Relaxed point defects in SeMg5S4 (R-3m)

Each is one defect in a periodic cell, named by the atoms that it adds and removes. Nearby atoms may have rearranged, and its site needn't be the most stable one. Unless it was free, the lattice is the bulk crystal's, which may come from another functional.

One interstitial Mg atom (Mg36S28Se7, charge +1, atomic moments summing to 0.3 μB), loosely relaxed in r2SCAN+rVV10:
71
Lattice="-7.4151 -6.4217 0 1.8538 -9.6325 0 0 -2.1406 15.1348" pbc="T T T"
Se -5.564 -9.624 0.007
Mg -3.716 -4.267 0.828
Mg -5.543 -11.747 1.638
Mg -3.751 -8.557 1.64
Mg 0.001 -8.568 1.592
Mg -0.002 -2.18 1.634
Mg -1.866 -11.35 1.764
Mg -1.508 -5.591 1.752
Mg -5.926 -5.545 1.771
S -5.629 -13.887 3.143
S -3.752 -10.666 3.149
S 0.038 -10.679 3.132
S -1.86 -7.565 3.136
S -5.591 -7.536 3.147
S 0.029 -4.292 3.135
S -3.723 -4.296 3.157
Mg -3.737 -12.838 4.625
Mg -3.718 -6.453 4.629
Mg -1.841 -3.207 4.617
Mg -5.577 -16.048 4.674
Mg -5.574 -9.633 4.673
Mg -1.848 -9.635 4.68
Mg -0.018 -6.438 4.676
S -3.719 -14.987 6.085
S -5.565 -11.777 6.093
S -1.859 -11.781 6.073
S -3.712 -8.561 6.105
S -0.005 -8.566 6.115
S -1.866 -5.354 6.078
S -0.011 -2.145 6.097
Mg -5.556 -13.91 7.582
Mg -1.861 -13.917 7.567
Mg -3.712 -10.709 7.574
Mg -0.005 -10.712 7.576
Mg -5.561 -7.491 7.582
Mg -1.861 -7.484 7.586
Mg -0.002 -4.284 7.574
S -5.558 -16.056 9.047
S -3.704 -12.837 9.046
S -5.563 -9.635 9.045
S -1.852 -9.637 9.043
S 0.004 -6.42 9.043
S -1.856 -3.211 9.038
S -3.707 -6.417 9.059
Mg -3.724 -14.967 10.496
Mg -5.558 -11.768 10.522
Mg -1.856 -11.752 10.505
Mg -3.705 -8.588 10.493
Mg 0.024 -8.565 10.5
Mg -1.824 -5.334 10.494
Mg -0.005 -2.154 10.501
S -5.544 -13.913 12.015
S -1.851 -13.877 11.986
S -3.705 -10.689 12.019
S 0.011 -10.701 12.009
S -5.569 -7.506 11.997
S -1.813 -7.498 11.986
S 0.006 -4.276 12.011
Mg -3.69 -6.412 13.151
Mg -5.551 -16.09 13.461
Mg -3.71 -12.792 13.477
Mg -0.025 -12.824 13.458
Mg -5.584 -9.652 13.484
Mg -1.809 -9.612 13.456
Mg 0.055 -6.434 13.468
Se -3.77 -14.927 15.083
Se -1.861 -11.719 15.1
Se -3.68 -8.634 15.096
Se 0.058 -8.578 15.101
Se -1.782 -5.337 15.058
Se -0.034 -2.176 15.099

Se in place of one Mg atom (Mg34S28Se8, charge +2), loosely relaxed in r2SCAN+rVV10:
70
Lattice="-7.4151 -6.4217 0 1.8538 -9.6325 0 0 -2.1406 15.1348" pbc="T T T"
Se -1.857 -9.67 0.006
Se -3.666 -6.409 0.005
Se -1.867 -3.21 0.034
Mg -3.707 -8.562 1.61
Mg -5.554 -11.732 1.683
Mg -1.756 -11.698 1.735
Mg -0.034 -8.579 1.679
Mg -5.528 -5.38 1.68
Mg -1.964 -5.299 1.733
Mg 0.009 -2.256 1.725
S -5.562 -13.913 3.048
S -3.692 -10.705 3.079
S 0.057 -10.694 3.108
S -5.565 -7.504 3.078
S -1.855 -7.477 3.08
S -0.02 -4.331 3.105
S -3.745 -4.238 3.108
Mg -5.538 -16.041 4.617
Mg -3.728 -12.833 4.619
Mg -5.553 -9.635 4.622
Mg -1.849 -9.619 4.624
Mg -3.717 -6.426 4.622
Mg 0.002 -6.445 4.618
Mg -1.852 -3.208 4.652
S -3.71 -14.979 6.071
S -5.562 -11.772 6.071
S -1.855 -11.767 6.072
S -3.704 -8.562 6.07
S 0.006 -8.562 6.071
S -1.859 -5.353 6.073
S 0.009 -2.143 6.072
Mg -5.569 -13.918 7.563
Mg -3.707 -10.704 7.557
Mg 0.011 -10.705 7.557
Mg -5.562 -7.48 7.561
Mg -1.847 -7.489 7.562
Mg -3.71 -4.282 7.559
Mg 0.001 -4.28 7.559
S -3.731 -12.849 9.05
S -1.832 -9.647 9.049
S -5.56 -16.054 9.057
S -5.552 -9.608 9.05
S -3.711 -6.427 9.057
S 0.003 -6.42 9.058
S -1.855 -3.205 9.055
Mg -3.708 -14.986 10.506
Mg -1.89 -11.813 10.469
Mg -5.575 -11.715 10.471
Mg -3.649 -8.577 10.47
Mg 0.004 -8.562 10.509
Mg -1.854 -5.349 10.507
Mg -0.001 -2.136 10.509
S -5.567 -13.901 12.04
S -1.856 -13.912 12.02
S -3.696 -10.703 12.01
S -5.558 -7.488 12.048
S -1.849 -7.49 12.022
S 0.007 -4.271 12.025
S 0.001 -10.699 12.05
Mg -0.034 -12.878 13.469
Mg -3.701 -12.795 13.467
Mg -5.518 -9.659 13.468
Mg -1.89 -9.652 13.473
Mg -3.655 -6.436 13.463
Mg -0.018 -6.367 13.463
Se -5.556 -16.042 13.658
Se -5.539 -18.157 15.062
Se -3.759 -15.013 15.05
Se -5.604 -11.756 15.128
Se 0.053 -8.601 15.058
